Relaxed surfaces of MnTaP3O12 (R-3)

Miller indices refer to the conventional cell with roughly a = 8.5 Å, c = 21.7 Å. A slab's termination, or an adsorbate's site, needn't be the most stable one. Unless it was free, the lattice is the bulk crystal's, which may come from another functional.

A (01-12) slab (4 Mn, 48 O, 12 P and 4 Ta atoms), relaxed in r2SCAN+U with the first 34 atoms held:
68
Lattice="8.302 0 0 0 8.7915 0 0 0 26.8893" pbc="T T F"
P 5.963 4.52 9.194
O 3.514 7.203 9.71
O 0.25 2.821 9.821
O 7.591 8.383 9.93
O 6.737 5.583 9.999
O 5.389 3.533 10.185
O 5.597 0.922 10.277
Mn 4.151 2.099 10.391
O 2.706 3.337 10.486
Ta 0 6.666 10.502
O 2.955 0.686 10.639
P 1.232 3.475 10.8
O 0.929 4.982 10.924
P 3.044 7.979 10.957
O 1.581 7.561 11.194
O 3.944 7.575 12.105
O 0.87 2.854 12.162
O 7.432 6.89 12.227
O 4.358 2.168 12.284
O 6.721 2.182 13.194
P 5.258 1.764 13.431
O 7.373 4.761 13.465
P 7.069 6.268 13.588
O 5.347 0.266 13.749
Ta 0 3.078 13.886
O 5.596 6.406 13.902
Mn 4.151 7.644 13.997
O 2.705 0.03 14.112
O 2.913 6.211 14.203
O 1.565 4.16 14.389
O 0.711 1.36 14.458
O 8.052 6.922 14.568
O 4.788 2.54 14.678
P 2.339 5.223 15.195
O 3.336 2.085 6.116
O 0.223 6.132 6.218
O 2.6 6.088 7.201
P 1.054 5.701 7.332
P 2.968 1.511 7.409
O 3.24 8.707 7.449
O 1.141 4.149 7.572
O 1.447 1.559 7.783
Ta 4.044 7.068 7.951
Mn 0.062 2.763 8.057
O 6.875 3.909 8.116
O 7.099 1.33 8.171
O 5.715 8.076 8.312
O 4.929 5.344 8.366
O 3.888 2.071 8.544
O 0.705 6.382 8.709
P 6.488 0.348 9.147
P 1.814 0.604 15.241
O 7.597 3.361 15.679
O 4.414 7.672 15.845
O 3.372 4.399 16.022
O 2.587 1.667 16.076
O 1.204 8.414 16.217
O 1.427 5.834 16.272
Mn 8.241 6.98 16.331
Ta 4.258 2.675 16.438
O 6.856 8.184 16.605
O 7.162 5.595 16.817
O 5.062 1.036 16.939
P 5.334 8.232 16.979
P 7.248 4.042 17.056
O 5.701 3.656 17.188
O 8.079 3.611 18.17
O 4.967 7.659 18.272

A (01-12) slab with H added as an adsorbate (1 H, 4 Mn, 48 O, 12 P and 4 Ta atoms, net moment 1 μB), relaxed in r2SCAN+U with the first 19 atoms held:
69
Lattice="8.302 0 0 0 8.7915 0 0 0 26.8893" pbc="T T F"
O 3.336 2.085 6.116
O 0.223 6.132 6.218
O 2.6 6.088 7.201
P 1.054 5.701 7.333
P 2.968 1.511 7.41
O 3.24 8.707 7.45
O 1.141 4.149 7.572
O 1.447 1.559 7.783
Ta 4.044 7.068 7.951
Mn 0.062 2.763 8.058
O 6.875 3.909 8.117
O 7.099 1.33 8.172
O 5.715 8.076 8.313
O 4.929 5.344 8.367
O 3.888 2.071 8.544
O 0.705 6.382 8.709
P 6.488 0.348 9.148
P 5.963 4.52 9.194
O 3.514 7.203 9.711
O 0.283 2.793 9.913
O 7.567 8.355 9.923
O 6.748 5.561 10.026
O 5.587 0.92 10.24
O 5.334 3.568 10.183
Mn 4.13 2.096 10.351
Ta 0.008 6.65 10.477
O 2.909 0.702 10.562
O 2.719 3.357 10.571
P 1.252 3.478 10.909
O 0.917 4.973 11.021
P 3.028 8.028 10.989
O 1.576 7.563 11.184
O 3.928 7.677 12.103
O 7.419 6.929 12.243
O 4.427 2.052 12.307
O 0.91 2.847 12.275
O 6.781 2.188 13.265
P 5.343 1.683 13.423
O 7.533 4.798 13.475
P 7.102 6.267 13.579
O 5.424 0.268 13.931
Ta 0.04 3.09 14.03
O 5.662 6.333 13.994
Mn 4.207 7.582 14.2
O 2.784 0.051 14.435
O 3.015 6.103 14.497
O 1.613 4.095 14.602
O 8.079 7.018 14.557
O 4.805 2.579 14.671
O 0.807 1.451 14.753
P 2.339 5.163 15.442
P 1.888 0.635 15.503
O 7.511 3.436 15.756
O 3.332 4.36 16.331
Mn 8.269 7.016 16.346
O 4.572 7.604 16.329
O 2.685 1.653 16.391
Ta 4.347 2.702 16.432
O 1.368 5.807 16.438
O 1.245 8.413 16.435
O 7.098 5.69 16.833
O 7.014 8.295 16.819
O 5.237 1.13 17.12
P 7.202 4.144 17.127
P 5.518 8.38 17.169
O 5.674 3.756 17.343
O 8.074 3.761 18.23
O 5.347 8.029 18.696
H 4.92 7.174 18.824

A (01-12) slab with H added as an adsorbate (1 H, 4 Mn, 48 O, 12 P and 4 Ta atoms, net moment 1 μB), relaxed in r2SCAN+U with the first 19 atoms held:
69
Lattice="8.302 0 0 0 8.7915 0 0 0 26.8893" pbc="T T F"
O 3.336 2.085 6.116
O 0.223 6.132 6.218
O 2.6 6.088 7.201
P 1.054 5.701 7.333
P 2.968 1.511 7.41
O 3.24 8.707 7.45
O 1.141 4.149 7.572
O 1.447 1.559 7.783
Ta 4.044 7.068 7.951
Mn 0.062 2.763 8.058
O 6.875 3.909 8.117
O 7.099 1.33 8.172
O 5.715 8.076 8.313
O 4.929 5.344 8.367
O 3.888 2.071 8.544
O 0.705 6.382 8.709
P 6.488 0.348 9.148
P 5.963 4.52 9.194
O 3.514 7.203 9.711
O 0.286 2.793 9.911
O 7.565 8.354 9.925
O 6.745 5.563 10.027
O 5.586 0.919 10.238
O 5.336 3.568 10.183
Mn 4.133 2.099 10.351
Ta 0.003 6.648 10.479
O 2.908 0.706 10.561
O 2.723 3.361 10.567
P 1.256 3.48 10.908
O 0.918 4.974 11.017
P 3.02 8.032 10.981
O 1.573 7.566 11.182
O 3.917 7.68 12.101
O 4.445 2.049 12.299
O 0.917 2.85 12.272
O 7.434 6.922 12.253
O 6.797 2.213 13.273
P 5.362 1.699 13.423
O 7.565 4.823 13.533
P 7.124 6.291 13.609
O 5.46 0.272 13.914
Ta 0.073 3.097 14.047
O 5.667 6.345 13.997
Mn 4.229 7.613 14.15
O 2.887 0.113 14.521
O 1.669 4.106 14.575
O 3.041 6.167 14.565
O 8.051 7.081 14.589
O 0.835 1.437 14.732
O 4.799 2.589 14.654
P 1.906 0.662 15.537
P 2.364 5.167 15.456
O 7.569 3.402 15.774
O 3.388 4.378 16.318
O 2.629 1.72 16.438
Ta 4.356 2.666 16.43
O 1.36 5.769 16.44
Mn 8.282 7.025 16.398
O 1.284 8.404 16.436
O 4.81 7.448 16.503
H 5.125 6.531 16.609
O 7.037 5.671 16.738
O 5.186 1.024 16.947
P 7.219 4.147 17.124
O 7.124 8.272 17.082
O 5.707 3.687 17.33
P 5.635 8.407 17.504
O 8.106 3.843 18.233
O 5.361 8.204 18.919

A (01-12) slab with H added as an adsorbate (1 H, 4 Mn, 48 O, 12 P and 4 Ta atoms, net moment 1 μB), relaxed in r2SCAN+U with the first 19 atoms held:
69
Lattice="8.302 0 0 0 8.7915 0 0 0 26.8893" pbc="T T F"
O 3.336 2.085 6.116
O 0.223 6.132 6.218
O 2.6 6.088 7.201
P 1.054 5.701 7.333
P 2.968 1.511 7.41
O 3.24 8.707 7.45
O 1.141 4.149 7.572
O 1.447 1.559 7.783
Ta 4.044 7.068 7.951
Mn 0.062 2.763 8.058
O 6.875 3.909 8.117
O 7.099 1.33 8.172
O 5.715 8.076 8.313
O 4.929 5.344 8.367
O 3.888 2.071 8.544
O 0.705 6.382 8.709
P 6.488 0.348 9.148
P 5.963 4.52 9.194
O 3.514 7.203 9.711
O 0.286 2.794 9.911
O 7.566 8.354 9.923
O 6.745 5.562 10.028
O 5.587 0.919 10.238
O 5.336 3.568 10.183
Mn 4.133 2.099 10.351
Ta 0.004 6.649 10.479
O 2.907 0.706 10.559
O 2.723 3.361 10.568
P 1.255 3.48 10.909
O 0.919 4.975 11.018
P 3.02 8.033 10.981
O 1.574 7.566 11.183
O 3.918 7.683 12.1
O 4.443 2.047 12.3
O 0.914 2.852 12.273
O 7.434 6.926 12.252
O 6.793 2.21 13.278
P 5.357 1.7 13.427
O 7.554 4.822 13.523
P 7.116 6.291 13.603
O 5.451 0.275 13.924
Ta 0.067 3.101 14.047
O 5.659 6.35 13.989
Mn 4.222 7.616 14.15
O 2.872 0.114 14.51
O 1.667 4.108 14.574
O 3.034 6.172 14.569
O 8.049 7.071 14.587
O 0.824 1.442 14.735
O 4.795 2.594 14.655
P 1.898 0.661 15.534
P 2.357 5.17 15.458
O 7.565 3.418 15.771
O 3.384 4.39 16.325
O 2.625 1.72 16.431
Ta 4.352 2.668 16.431
O 1.348 5.771 16.439
Mn 8.269 7.022 16.394
O 1.278 8.404 16.432
O 4.763 7.467 16.512
H 4.887 6.532 16.74
O 7.038 5.677 16.767
O 5.181 1.031 16.951
O 7.104 8.281 17.043
P 7.216 4.149 17.131
O 5.701 3.689 17.329
P 5.626 8.407 17.501
O 8.098 3.821 18.237
O 5.366 8.191 18.915

A (01-12) slab with H added as an adsorbate (1 H, 4 Mn, 48 O, 12 P and 4 Ta atoms, net moment 1 μB), relaxed in r2SCAN+U with the first 19 atoms held:
69
Lattice="8.302 0 0 0 8.7915 0 0 0 26.8893" pbc="T T F"
O 3.336 2.085 6.116
O 0.223 6.132 6.218
O 2.6 6.088 7.201
P 1.054 5.701 7.333
P 2.968 1.511 7.41
O 3.24 8.707 7.45
O 1.141 4.149 7.572
O 1.447 1.559 7.783
Ta 4.044 7.068 7.951
Mn 0.062 2.763 8.058
O 6.875 3.909 8.117
O 7.099 1.33 8.172
O 5.715 8.076 8.313
O 4.929 5.344 8.367
O 3.888 2.071 8.544
O 0.705 6.382 8.709
P 6.488 0.348 9.148
P 5.963 4.52 9.194
O 3.514 7.203 9.711
O 0.286 2.798 9.901
O 7.581 8.365 9.907
O 6.742 5.56 10.015
O 5.586 0.914 10.241
O 5.335 3.565 10.183
Mn 4.134 2.103 10.343
O 2.725 3.362 10.545
Ta 8.292 6.651 10.478
O 2.926 0.689 10.59
P 1.259 3.488 10.895
O 0.927 4.982 11.001
P 3.007 8.018 10.994
O 1.575 7.552 11.215
O 3.902 7.655 12.147
O 7.354 6.921 12.159
O 4.434 2.054 12.281
O 0.924 2.856 12.252
O 6.828 2.1 13.184
O 7.352 4.736 13.309
P 5.385 1.654 13.355
P 7.029 6.247 13.505
O 5.45 0.199 13.806
O 5.519 6.309 13.79
Ta 8.301 3.159 13.986
Mn 4.197 7.623 14.077
O 2.93 6.253 14.345
O 2.852 0.161 14.366
O 1.548 4.24 14.489
O 7.929 6.849 14.534
O 4.897 2.505 14.626
O 0.821 1.511 14.669
P 2.35 5.254 15.329
P 1.89 0.704 15.437
O 7.493 3.521 15.698
O 4.596 7.587 15.909
O 3.466 4.423 16.034
O 2.643 1.783 16.305
Ta 4.347 2.724 16.351
O 1.302 8.471 16.36
O 1.507 5.822 16.452
Mn 0.033 7.003 16.476
O 6.957 8.281 16.724
P 5.466 8.327 16.931
O 5.073 1.026 17.012
O 7.144 5.621 17.085
P 7.226 4.078 17.172
O 5.677 3.651 17.352
O 8.099 3.479 18.173
O 5.063 7.733 18.326
H 5.401 6.833 18.442

A (01-12) slab with H added as an adsorbate (1 H, 4 Mn, 48 O, 12 P and 4 Ta atoms, net moment 1 μB), relaxed in r2SCAN+U with the first 19 atoms held:
69
Lattice="8.302 0 0 0 8.7915 0 0 0 26.8893" pbc="T T F"
O 3.336 2.085 6.116
O 0.223 6.132 6.218
O 2.6 6.088 7.201
P 1.054 5.701 7.333
P 2.968 1.511 7.41
O 3.24 8.707 7.45
O 1.141 4.149 7.572
O 1.447 1.559 7.783
Ta 4.044 7.068 7.951
Mn 0.062 2.763 8.058
O 6.875 3.909 8.117
O 7.099 1.33 8.172
O 5.715 8.076 8.313
O 4.929 5.344 8.367
O 3.888 2.071 8.544
O 0.705 6.382 8.709
P 6.488 0.348 9.148
P 5.963 4.52 9.194
O 3.514 7.203 9.711
O 0.288 2.798 9.915
O 7.576 8.366 9.915
O 6.744 5.559 10.019
O 5.585 0.913 10.239
O 5.336 3.563 10.181
Mn 4.135 2.095 10.339
Ta 8.293 6.657 10.482
O 2.914 0.695 10.56
O 2.728 3.361 10.556
P 1.263 3.496 10.89
O 0.929 4.984 11.012
P 3.012 8.027 10.996
O 1.572 7.56 11.197
O 7.386 6.91 12.189
O 3.889 7.697 12.157
O 4.431 2.028 12.253
O 0.932 2.873 12.269
O 6.795 2.142 13.228
P 5.348 1.678 13.375
O 7.371 4.759 13.39
P 7.04 6.282 13.551
O 5.535 6.335 13.819
O 5.418 0.246 13.876
Ta 0.013 3.164 13.96
Mn 4.198 7.627 14.163
O 2.932 6.223 14.352
O 2.821 0.154 14.473
O 4.789 2.601 14.559
O 1.48 4.257 14.608
O 7.928 6.893 14.585
O 0.809 1.539 14.698
P 2.348 5.285 15.392
P 1.858 0.732 15.503
O 7.396 3.42 15.749
O 4.567 7.541 15.984
O 3.44 4.438 16.098
Ta 4.32 2.696 16.331
O 2.588 1.84 16.372
O 1.523 5.921 16.492
Mn 0.008 7.059 16.535
O 1.223 8.573 16.471
O 5.11 1.062 16.821
O 6.912 8.254 16.832
P 7.083 4.076 17.106
P 5.395 8.285 17.084
O 7.224 5.561 17.159
O 5.623 3.655 17.446
H 8.019 2.491 18.234
O 8.027 3.456 18.195
O 4.913 7.872 18.406

A (01-12) slab (4 Mn, 48 O, 12 P and 4 Ta atoms), relaxed in r2SCAN+U with the first 19 atoms held:
68
Lattice="8.302 0 0 0 8.7915 0 0 0 26.8893" pbc="T T F"
O 3.336 2.085 6.116
O 0.223 6.132 6.218
O 2.6 6.088 7.201
P 1.054 5.701 7.333
P 2.968 1.511 7.41
O 3.24 8.707 7.45
O 1.141 4.149 7.572
O 1.447 1.559 7.783
Ta 4.044 7.068 7.951
Mn 0.062 2.763 8.058
O 6.875 3.909 8.117
O 7.099 1.33 8.172
O 5.715 8.076 8.313
O 4.929 5.344 8.367
O 3.888 2.071 8.544
O 0.705 6.382 8.709
P 6.488 0.348 9.148
P 5.963 4.52 9.194
O 3.514 7.203 9.711
O 0.275 2.8 9.893
O 7.577 8.36 9.912
O 6.745 5.562 10.021
O 5.587 0.916 10.241
O 5.333 3.568 10.183
Mn 4.129 2.098 10.345
O 2.714 3.357 10.541
Ta 0.003 6.65 10.469
O 2.921 0.686 10.581
P 1.25 3.482 10.891
O 0.918 4.977 11.006
P 3.021 8.015 11.003
O 1.578 7.548 11.207
O 3.911 7.657 12.148
O 0.895 2.841 12.237
O 7.372 6.94 12.194
O 4.395 2.062 12.272
O 6.765 2.16 13.205
P 5.318 1.714 13.392
O 7.395 4.784 13.406
P 7.04 6.271 13.524
O 5.379 0.277 13.887
O 5.59 6.386 13.924
Ta 0.002 3.117 13.991
Mn 4.171 7.646 14.161
O 2.764 0.095 14.351
O 2.97 6.187 14.364
O 1.548 4.2 14.478
O 8.052 6.979 14.481
O 0.795 1.476 14.649
O 4.791 2.63 14.596
P 2.32 5.228 15.342
P 1.853 0.671 15.442
O 7.508 3.424 15.708
O 4.476 7.622 15.992
O 3.336 4.4 16.158
O 2.622 1.704 16.315
Mn 8.218 7.025 16.273
O 1.193 8.444 16.341
Ta 4.328 2.713 16.377
O 1.374 5.86 16.359
O 6.911 8.26 16.589
O 7.061 5.679 16.719
O 5.157 1.089 16.868
P 5.419 8.309 17.033
P 7.186 4.156 17.082
O 5.666 3.732 17.284
O 8.079 3.793 18.168
O 5.103 7.817 18.374
